Relaxed structures from a DFT study of CH3CH(CH3)NC(CH3)N adsorbed on Co/Si-terminated CoSi(100)

They can include metastable forms and reference structures, such as a clean host or a free molecule. Learned potentials proposed many of the starting structures, and made any amorphous part.

A slab (C5Co48H10N2Si48), relaxed in rev-vdW-DF2 with the first 48 atoms held:
113
Lattice="12.4992 0 0 -3.1248 9.3744 0 0 0 25" pbc="T T F"
Co 0 2.219 6
Co 6.25 2.219 6
Co 3.125 5.344 6
Co 9.374 5.344 6
Co 0 8.469 6
Co 6.25 8.469 6
Si 0.983 0 6.055
Si 7.232 0 6.055
Si 4.107 3.125 6.055
Si 10.357 3.125 6.055
Si 0.983 6.25 6.055
Si 7.232 6.25 6.055
Si 4.687 0.58 6.874
Si 10.937 0.58 6.874
Co 2.468 1.562 6.929
Co 8.718 1.562 6.929
Si 1.562 3.704 6.874
Si 7.812 3.704 6.874
Co -0.657 4.687 6.929
Co 5.593 4.687 6.929
Si -1.562 6.829 6.874
Si 4.687 6.829 6.874
Co 2.468 7.812 6.929
Co 8.718 7.812 6.929
Co 4.687 2.468 8.21
Co 10.937 2.468 8.21
Co 1.562 5.593 8.21
Co 7.812 5.593 8.21
Co -1.562 8.718 8.21
Co 4.687 8.718 8.21
Si 0.58 1.562 8.264
Si 6.829 1.562 8.264
Si 3.704 4.687 8.264
Si 9.954 4.687 8.264
Si 0.58 7.812 8.264
Si 6.829 7.812 8.264
Co 5.344 0 9.139
Co 11.594 0 9.139
Si 3.125 0.983 9.084
Si 9.374 0.983 9.084
Co 2.219 3.125 9.139
Co 8.469 3.125 9.139
Si 0 4.107 9.084
Si 6.25 4.107 9.084
Co -0.906 6.25 9.139
Co 5.344 6.25 9.139
Si 3.125 7.232 9.084
Si 9.374 7.232 9.084
Co 0.024 2.221 10.427
Co 6.272 2.216 10.423
Co 3.122 5.334 10.436
Co 9.391 5.335 10.429
Co 0.014 8.48 10.426
Co 6.257 8.461 10.423
Si 0.988 0.005 10.482
Si 7.234 -0.001 10.492
Si 4.117 3.124 10.482
Si 10.357 3.116 10.485
Si 7.233 6.245 10.489
Si 0.976 6.252 10.493
Si 4.708 0.578 11.297
Si 10.941 0.554 11.301
Co 8.739 1.538 11.311
Co 2.481 1.57 11.348
Si 1.609 3.707 11.309
Si 7.824 3.696 11.304
Co -0.649 4.67 11.346
Co 5.611 4.659 11.303
Si -1.566 6.822 11.312
Si 4.687 6.815 11.301
Co 2.478 7.784 11.308
Co 8.729 7.784 11.305
Co 10.958 2.45 12.604
Co 4.743 2.486 12.595
Co 1.56 5.621 12.645
Co 7.866 5.622 12.612
Co -1.526 8.737 12.598
Co 4.726 8.734 12.609
Si 0.633 1.456 12.84
Si 6.87 1.552 12.844
Si 3.73 4.649 12.824
Si 9.979 4.697 12.821
Si 6.846 7.788 12.836
Si 0.6 7.874 12.794
Si 0.078 3.794 13.319
Co 8.467 3.082 13.414
Co 5.32 6.19 13.407
Co 2.223 9.327 13.411
Co 8.442 9.306 13.425
Si 3.242 0.938 13.491
Si 9.444 0.933 13.481
Co 2.247 3.019 13.549
Si 6.351 4.075 13.466
Co -0.897 6.32 13.488
Si 3.219 7.192 13.473
Si 9.463 7.211 13.488
N 0.286 5.116 14.44
N 1.981 3.828 15.359
C 1.189 4.888 15.449
H 4.549 2.756 15.697
H 2.509 1.207 16.121
H 0.814 6.832 16.196
H 4.495 4.446 16.253
C 4.169 3.42 16.487
C 2.648 3.334 16.583
C 1.172 5.869 16.587
H 1.074 1.865 16.942
C 2.172 1.913 16.895
H 2.162 6.006 17.041
H 4.622 3.119 17.443
H 2.322 3.969 17.421
H 0.465 5.551 17.371
H 2.582 1.587 17.862

A slab (C5Co48H10N2Si48), relaxed in rev-vdW-DF2 with the first 48 atoms held:
113
Lattice="12.4992 0 0 -3.1248 9.3744 0 0 0 25" pbc="T T F"
Co 0 2.219 6
Co 6.25 2.219 6
Co 3.125 5.344 6
Co 9.374 5.344 6
Co 0 8.469 6
Co 6.25 8.469 6
Si 0.983 0 6.055
Si 7.232 0 6.055
Si 4.107 3.125 6.055
Si 10.357 3.125 6.055
Si 0.983 6.25 6.055
Si 7.232 6.25 6.055
Si 4.687 0.58 6.874
Si 10.937 0.58 6.874
Co 2.468 1.562 6.929
Co 8.718 1.562 6.929
Si 1.562 3.704 6.874
Si 7.812 3.704 6.874
Co -0.657 4.687 6.929
Co 5.593 4.687 6.929
Si -1.562 6.829 6.874
Si 4.687 6.829 6.874
Co 2.468 7.812 6.929
Co 8.718 7.812 6.929
Co 4.687 2.468 8.21
Co 10.937 2.468 8.21
Co 1.562 5.593 8.21
Co 7.812 5.593 8.21
Co -1.562 8.718 8.21
Co 4.687 8.718 8.21
Si 0.58 1.562 8.264
Si 6.829 1.562 8.264
Si 3.704 4.687 8.264
Si 9.954 4.687 8.264
Si 0.58 7.812 8.264
Si 6.829 7.812 8.264
Co 5.344 0 9.139
Co 11.594 0 9.139
Si 3.125 0.983 9.084
Si 9.374 0.983 9.084
Co 2.219 3.125 9.139
Co 8.469 3.125 9.139
Si 0 4.107 9.084
Si 6.25 4.107 9.084
Co -0.906 6.25 9.139
Co 5.344 6.25 9.139
Si 3.125 7.232 9.084
Si 9.374 7.232 9.084
Co 0.006 2.211 10.421
Co 6.273 2.211 10.414
Si 4.126 3.096 10.447
Co 3.137 5.337 10.447
Co 9.384 5.343 10.423
Co 0.014 8.485 10.434
Co 6.257 8.461 10.426
Si 0.982 0.004 10.503
Si 10.355 3.124 10.492
Si 7.234 6.248 10.491
Si 0.98 6.271 10.478
Si 4.115 9.372 10.488
Si 4.697 0.574 11.3
Si 10.938 0.567 11.302
Co 8.739 1.535 11.311
Co 2.471 1.574 11.348
Si 1.548 3.681 11.304
Si 7.823 3.694 11.301
Co -0.654 4.665 11.296
Co 5.62 4.654 11.298
Si -1.56 6.825 11.306
Si 4.694 6.822 11.33
Co 2.489 7.795 11.328
Co 8.73 7.784 11.314
Co 4.745 2.487 12.587
Co 10.991 2.491 12.611
Si 3.713 4.555 12.631
Co 1.57 5.589 12.551
Co 7.856 5.608 12.613
Co -1.522 8.739 12.624
Co 4.766 8.768 12.624
Si 0.609 1.548 12.842
Si 6.87 1.572 12.841
Si 6.859 7.778 12.845
Si 9.985 4.685 12.854
Si 0.614 7.818 12.877
Co 8.476 3.081 13.402
Co -0.908 6.209 13.414
Co 5.365 6.185 13.443
Co 8.457 9.322 13.403
Co 5.303 0.04 13.451
Si 3.199 0.946 13.481
Si 9.486 0.962 13.486
Co 2.231 3.057 13.546
Si 0.053 4.084 13.453
Si 6.361 4.057 13.487
Si 9.469 7.194 13.477
Si 3.214 7.472 13.526
N 3.351 5.745 14.058
N 2.618 3.917 15.28
C 3.071 5.145 15.294
H 1.351 1.481 15.869
H 3.924 1.664 16.165
H 0.322 2.858 16.334
H 3.732 6.949 16.251
C 3.31 5.974 16.527
C 1.238 2.306 16.589
C 2.46 3.219 16.581
C 3.746 2.456 16.909
H 4.623 3.121 16.904
H 2.369 6.145 17.074
H 4.015 5.481 17.213
H 2.298 3.983 17.358
H 1.115 1.874 17.593
H 3.665 1.99 17.902

A slab (C5Co48H10N2Si48), relaxed in rev-vdW-DF2 with the first 48 atoms held:
113
Lattice="12.4992 0 0 -3.1248 9.3744 0 0 0 25" pbc="T T F"
Co 0 2.219 6
Co 6.25 2.219 6
Co 3.125 5.344 6
Co 9.374 5.344 6
Co 0 8.469 6
Co 6.25 8.469 6
Si 0.983 0 6.055
Si 7.232 0 6.055
Si 4.107 3.125 6.055
Si 10.357 3.125 6.055
Si 0.983 6.25 6.055
Si 7.232 6.25 6.055
Si 4.687 0.58 6.874
Si 10.937 0.58 6.874
Co 2.468 1.562 6.929
Co 8.718 1.562 6.929
Si 1.562 3.704 6.874
Si 7.812 3.704 6.874
Co -0.657 4.687 6.929
Co 5.593 4.687 6.929
Si -1.562 6.829 6.874
Si 4.687 6.829 6.874
Co 2.468 7.812 6.929
Co 8.718 7.812 6.929
Co 4.687 2.468 8.21
Co 10.937 2.468 8.21
Co 1.562 5.593 8.21
Co 7.812 5.593 8.21
Co -1.562 8.718 8.21
Co 4.687 8.718 8.21
Si 0.58 1.562 8.264
Si 6.829 1.562 8.264
Si 3.704 4.687 8.264
Si 9.954 4.687 8.264
Si 0.58 7.812 8.264
Si 6.829 7.812 8.264
Co 5.344 0 9.139
Co 11.594 0 9.139
Si 3.125 0.983 9.084
Si 9.374 0.983 9.084
Co 2.219 3.125 9.139
Co 8.469 3.125 9.139
Si 0 4.107 9.084
Si 6.25 4.107 9.084
Co -0.906 6.25 9.139
Co 5.344 6.25 9.139
Si 3.125 7.232 9.084
Si 9.374 7.232 9.084
Co 0.006 2.211 10.421
Co 6.273 2.211 10.414
Si 4.127 3.095 10.447
Co 3.137 5.337 10.447
Co 9.384 5.343 10.423
Co 0.014 8.485 10.434
Co 6.257 8.461 10.426
Si 0.982 0.004 10.503
Si 10.356 3.124 10.492
Si 7.234 6.248 10.491
Si 0.98 6.271 10.478
Si 4.115 9.372 10.488
Si 4.697 0.574 11.3
Si 10.938 0.567 11.302
Co 8.739 1.535 11.311
Co 2.472 1.574 11.348
Si 1.548 3.681 11.304
Si 7.823 3.694 11.301
Co -0.654 4.665 11.296
Co 5.62 4.654 11.298
Si -1.56 6.825 11.306
Si 4.695 6.822 11.33
Co 2.489 7.794 11.328
Co 8.73 7.784 11.314
Co 4.745 2.487 12.587
Co 10.991 2.491 12.611
Si 3.713 4.554 12.631
Co 1.57 5.589 12.551
Co 7.856 5.607 12.613
Co -1.522 8.738 12.624
Co 4.766 8.768 12.624
Si 0.609 1.548 12.842
Si 6.87 1.572 12.841
Si 6.859 7.778 12.844
Si 9.985 4.685 12.854
Si 0.614 7.818 12.877
Co 8.477 3.08 13.402
Co -0.908 6.209 13.414
Co 5.367 6.184 13.443
Co 8.458 9.322 13.403
Co 5.303 0.039 13.451
Si 3.199 0.946 13.481
Si 9.486 0.961 13.486
Co 2.231 3.057 13.545
Si 0.054 4.084 13.453
Si 6.362 4.057 13.487
Si 9.469 7.194 13.477
Si 3.214 7.47 13.526
N 3.356 5.744 14.059
N 2.621 3.916 15.28
C 3.079 5.142 15.295
H 1.321 1.498 15.866
H 3.894 1.638 16.163
H 0.312 2.888 16.339
H 3.764 6.936 16.253
C 3.326 5.967 16.528
C 1.222 2.322 16.588
C 2.456 3.217 16.579
C 3.732 2.436 16.904
H 4.619 3.087 16.892
H 2.386 6.154 17.072
H 4.021 5.465 17.217
H 2.307 3.982 17.359
H 1.096 1.888 17.592
H 3.648 1.975 17.899

A slab (C5Co48H10N2Si48), relaxed in rev-vdW-DF2 with the first 48 atoms held:
113
Lattice="12.4992 0 0 -3.1248 9.3744 0 0 0 25" pbc="T T F"
Co 0 2.219 6
Co 6.25 2.219 6
Co 3.125 5.344 6
Co 9.374 5.344 6
Co 0 8.469 6
Co 6.25 8.469 6
Si 0.983 0 6.055
Si 7.232 0 6.055
Si 4.107 3.125 6.055
Si 10.357 3.125 6.055
Si 0.983 6.25 6.055
Si 7.232 6.25 6.055
Si 4.687 0.58 6.874
Si 10.937 0.58 6.874
Co 2.468 1.562 6.929
Co 8.718 1.562 6.929
Si 1.562 3.704 6.874
Si 7.812 3.704 6.874
Co -0.657 4.687 6.929
Co 5.593 4.687 6.929
Si -1.562 6.829 6.874
Si 4.687 6.829 6.874
Co 2.468 7.812 6.929
Co 8.718 7.812 6.929
Co 4.687 2.468 8.21
Co 10.937 2.468 8.21
Co 1.562 5.593 8.21
Co 7.812 5.593 8.21
Co -1.562 8.718 8.21
Co 4.687 8.718 8.21
Si 0.58 1.562 8.264
Si 6.829 1.562 8.264
Si 3.704 4.687 8.264
Si 9.954 4.687 8.264
Si 0.58 7.812 8.264
Si 6.829 7.812 8.264
Co 5.344 0 9.139
Co 11.594 0 9.139
Si 3.125 0.983 9.084
Si 9.374 0.983 9.084
Co 2.219 3.125 9.139
Co 8.469 3.125 9.139
Si 0 4.107 9.084
Si 6.25 4.107 9.084
Co -0.906 6.25 9.139
Co 5.344 6.25 9.139
Si 3.125 7.232 9.084
Si 9.374 7.232 9.084
Co 0.02 2.213 10.417
Co 6.266 2.215 10.433
Co 3.135 5.336 10.426
Co 9.386 5.356 10.428
Co 0.014 8.463 10.425
Co 6.274 8.468 10.423
Si 4.111 3.122 10.494
Si 10.356 3.138 10.461
Si 0.984 6.248 10.493
Si 7.238 6.25 10.495
Si -2.135 9.372 10.486
Si 4.109 9.367 10.483
Si 4.694 0.568 11.303
Si 10.971 0.58 11.297
Co 2.49 1.532 11.306
Co 8.718 1.55 11.345
Si 1.569 3.694 11.3
Si 7.826 3.69 11.335
Co -0.651 4.673 11.295
Co 5.613 4.658 11.318
Si -1.556 6.826 11.309
Si 4.695 6.804 11.301
Co 2.485 7.784 11.31
Co 8.721 7.825 11.36
Co 10.956 2.505 12.535
Co 4.738 2.492 12.617
Co 1.597 5.609 12.613
Co 7.852 5.597 12.619
Co -1.522 8.737 12.609
Co 4.719 8.706 12.59
Si 0.59 1.536 12.804
Si 6.843 1.561 12.804
Si 3.722 4.662 12.845
Si 9.97 4.692 12.826
Si 6.874 7.74 12.848
Si 0.606 7.794 12.839
Si 9.444 0.755 13.362
Co 2.193 3.062 13.406
Si 0.077 4.052 13.448
Co -0.92 6.194 13.418
Co 5.323 6.189 13.422
Co 2.211 9.322 13.407
Si 3.218 0.941 13.47
Si 6.335 4.084 13.506
Si 3.205 7.187 13.474
Si 9.467 7.195 13.506
Co 8.483 3.125 13.575
Co 8.456 9.328 13.56
N 9.32 1.765 14.768
N 11.345 0.755 15.334
C 10.369 1.631 15.616
H -2.539 9.127 15.711
H 1.034 2.225 16.024
C -0.093 0.376 16.311
H 11.057 3.39 16.628
C 0.772 1.53 16.838
C 10.364 2.55 16.81
H 9.355 2.96 16.932
H 8.183 8 16.972
H 1.711 1.111 17.23
C 8.716 8.854 17.414
H 0.3 2.101 17.648
H 10.669 2.056 17.738
H 9.534 8.467 18.039
H 11.141 0.018 18.07

A slab (C5Co48H10N2Si48), relaxed in rev-vdW-DF2 with the first 48 atoms held:
113
Lattice="12.4992 0 0 -3.1248 9.3744 0 0 0 25" pbc="T T F"
Co 0 2.219 6
Co 6.25 2.219 6
Co 3.125 5.344 6
Co 9.374 5.344 6
Co 0 8.469 6
Co 6.25 8.469 6
Si 0.983 0 6.055
Si 7.232 0 6.055
Si 4.107 3.125 6.055
Si 10.357 3.125 6.055
Si 0.983 6.25 6.055
Si 7.232 6.25 6.055
Si 4.687 0.58 6.874
Si 10.937 0.58 6.874
Co 2.468 1.562 6.929
Co 8.718 1.562 6.929
Si 1.562 3.704 6.874
Si 7.812 3.704 6.874
Co -0.657 4.687 6.929
Co 5.593 4.687 6.929
Si -1.562 6.829 6.874
Si 4.687 6.829 6.874
Co 2.468 7.812 6.929
Co 8.718 7.812 6.929
Co 4.687 2.468 8.21
Co 10.937 2.468 8.21
Co 1.562 5.593 8.21
Co 7.812 5.593 8.21
Co -1.562 8.718 8.21
Co 4.687 8.718 8.21
Si 0.58 1.562 8.264
Si 6.829 1.562 8.264
Si 3.704 4.687 8.264
Si 9.954 4.687 8.264
Si 0.58 7.812 8.264
Si 6.829 7.812 8.264
Co 5.344 0 9.139
Co 11.594 0 9.139
Si 3.125 0.983 9.084
Si 9.374 0.983 9.084
Co 2.219 3.125 9.139
Co 8.469 3.125 9.139
Si 0 4.107 9.084
Si 6.25 4.107 9.084
Co -0.906 6.25 9.139
Co 5.344 6.25 9.139
Si 3.125 7.232 9.084
Si 9.374 7.232 9.084
Co 0.011 2.213 10.43
Co 6.261 2.213 10.417
Co 9.396 5.342 10.424
Co 3.135 5.351 10.424
Co 0.011 8.479 10.437
Co 6.256 8.463 10.412
Si 7.236 0 10.484
Si 4.101 3.119 10.497
Si 10.363 3.124 10.488
Si 7.236 6.246 10.487
Si 0.982 6.267 10.495
Si -2.143 9.373 10.516
Si 4.712 0.573 11.296
Si 10.938 0.55 11.32
Co 8.739 1.532 11.307
Si 1.566 3.734 11.274
Si 7.819 3.683 11.295
Co -0.639 4.677 11.3
Co 5.607 4.653 11.303
Si -1.555 6.835 11.314
Si 4.705 6.818 11.293
Co 2.492 7.796 11.321
Co 8.744 7.782 11.317
Co 2.467 1.537 11.363
Co 4.737 2.475 12.606
Co 10.977 2.481 12.607
Co 7.847 5.579 12.587
Co 1.61 5.659 12.618
Co 4.748 8.737 12.597
Co -1.471 8.76 12.655
Si 6.869 1.55 12.829
Si 3.761 4.699 12.846
Si 9.998 4.651 12.843
Si 6.862 7.795 12.802
Si 0.599 1.665 12.86
Si 0.617 7.813 12.858
Co 2.224 3.165 13.33
Co 8.47 3.064 13.403
Co -0.924 6.212 13.421
Co 5.365 6.202 13.396
Co 2.269 9.314 13.414
Si 3.302 0.943 13.525
Si 9.466 0.935 13.473
Si 0.095 4.109 13.473
Si 6.341 4.057 13.467
Si 9.438 7.097 13.469
Si 3.256 7.185 13.461
Co 8.437 9.274 13.453
N 0.747 0.324 14.211
N 2.707 0.805 15.286
H 5.445 0.543 15.413
C 1.389 0.6 15.357
H 4.427 2.923 15.757
H 1.509 8.517 16.22
C 4.858 0.213 16.309
C 3.579 1.044 16.45
H 12.086 1.074 16.355
C 0.587 0.701 16.616
C 3.87 2.536 16.625
H 2.936 3.112 16.712
H -2.671 9.07 17.051
H 5.521 0.371 17.173
H 3.044 0.673 17.339
H 1.045 1.356 17.368
H 4.473 2.705 17.529
